Relaxed crystal structures

BaZnSi (P63/mmc), relaxed in PBE:
{"group": "P6_3/mmc", "cell": {"a": 4.372, "c": 9.838}, "sites": [["Ba", "2a", 0, 0, 0], ["Zn", "2d", "1/3", "2/3", 0.75], ["Si", "2c", "1/3", "2/3", 0.25]]}

BaCaSi (Pnma), relaxed in PBE:
{"group": "Pnma", "cell": {"a": 8.558, "b": 5.066, "c": 9.155}, "sites": [["Ca", "4c", 0.6414, 0.25, 0.0743], ["Ba", "4c", 0.5287, 0.25, 0.6761], ["Si", "4c", 0.2813, 0.25, 0.1086]]}

BaCaSi (P4/nmm), relaxed in PBE:
{"group": "P4/nmm", "origin": 2, "cell": {"a": 5.046, "c": 7.949}, "sites": [["Ca", "2a", 0.75, 0.25, 0], ["Ba", "2c", 0.25, 0.25, 0.6362], ["Si", "2c", 0.25, 0.25, 0.2197]]}

LiBa2Si3 (Fmmm), relaxed in PBE:
{"group": "Fmmm", "cell": {"a": 8.804, "b": 15.054, "c": 9.763}, "sites": [["Ba", "8i", 0, 0, 0.248], ["Ba", "8f", 0.25, 0.25, 0.25], ["Li", "8h", 0, 0.3337, 0], ["Si", "8h", 0, 0.158, 0], ["Si", "16o", 0.2381, 0.0796, 0]]}

Ba3CaSi2 (P21/m), relaxed in PBE:
{"group": "P2_1/m", "cell": {"a": 8.558, "b": 5.191, "c": 9.65, "beta": 87.98}, "sites": [["Ca", "2e", 0.6361, 0.25, 0.0671], ["Ba", "2e", 0.1529, 0.25, 0.4126], ["Ba", "2e", 0.5118, 0.25, 0.6819], ["Ba", "2e", 0.0386, 0.25, 0.8323], ["Si", "2e", 0.2789, 0.25, 0.0877], ["Si", "2e", 0.7575, 0.25, 0.3744]]}

BaSi2 (P4332), relaxed in PBE:
{"group": "P4_332", "cell": {"a": 6.75}, "sites": [["Ba", "4a", 0.125, 0.125, 0.125], ["Si", "8c", 0.4188, 0.4188, 0.4188]]}

Ba3MgSi2 (P21/m), relaxed in PBE:
{"group": "P2_1/m", "cell": {"a": 8.443, "b": 4.943, "c": 9.512, "beta": 88.33}, "sites": [["Mg", "2e", 0.637, 0.25, 0.0596], ["Ba", "2e", 0.1671, 0.25, 0.4203], ["Ba", "2e", 0.4985, 0.25, 0.7095], ["Ba", "2e", 0.0355, 0.25, 0.8427], ["Si", "2e", 0.3002, 0.25, 0.083], ["Si", "2e", 0.7687, 0.25, 0.3524]]}
